Relaxed structures: MnRh3Ga2

One point defect at a time was put into MnRh3Ga2: Ga vacancy; Mn-on-Rh antisite (next to 6 Ga and 2 Mn). The perfect cell has 36 atoms. Its lattice was held, and the atoms relaxed.

A neutral Ga vacancy in MnRh3Ga2 (P-3m1), 36-atom cell, spin-polarized, relaxed in PBEsol:
{"group": "P31m", "cell": {"a": 7.321, "c": 10.377}, "sites": [["Ga", "1a", 0, 0, 0.1622], ["Ga", "2b", "1/3", "2/3", 0.1587], ["Ga", "2b", "1/3", "2/3", 0.6579], ["Ga", "3c", 0, 0.6693, 0.3421], ["Ga", "3c", 0, 0.6731, 0.8362], ["Mn", "3c", 0, 0.3338, 0.9984], ["Mn", "3c", 0, 0.3346, 0.5033], ["Rh", "1a", 0, 0, 0.4174], ["Rh", "1a", 0, 0, 0.915], ["Rh", "2b", "1/3", "2/3", 0.4107], ["Rh", "2b", "1/3", "2/3", 0.9117], ["Rh", "3c", 0, 0.3345, 0.2502], ["Rh", "3c", 0, 0.3364, 0.7496], ["Rh", "3c", 0, 0.6669, 0.0875], ["Rh", "3c", 0, 0.6731, 0.5886]]}

A neutral Mn-on-Rh antisite (next to 6 Ga and 2 Mn) in MnRh3Ga2 (P-3m1), 36-atom cell, spin-polarized, relaxed in PBEsol:
{"group": "P-31m", "cell": {"a": 7.321, "c": 10.377}, "sites": [["Ga", "6k", 0, 0.3337, 0.0911], ["Ga", "6k", 0, 0.3395, 0.5925], ["Mn", "1b", 0, 0, 0.5], ["Mn", "2e", 0, 0, 0.2475], ["Mn", "4h", "1/3", "2/3", 0.2502], ["Rh", "1a", 0, 0, 0], ["Rh", "2c", "1/3", "2/3", 0], ["Rh", "2d", "1/3", "2/3", 0.5], ["Rh", "6k", 0, 0.3263, 0.3406], ["Rh", "6k", 0, 0.3337, 0.8383]]}
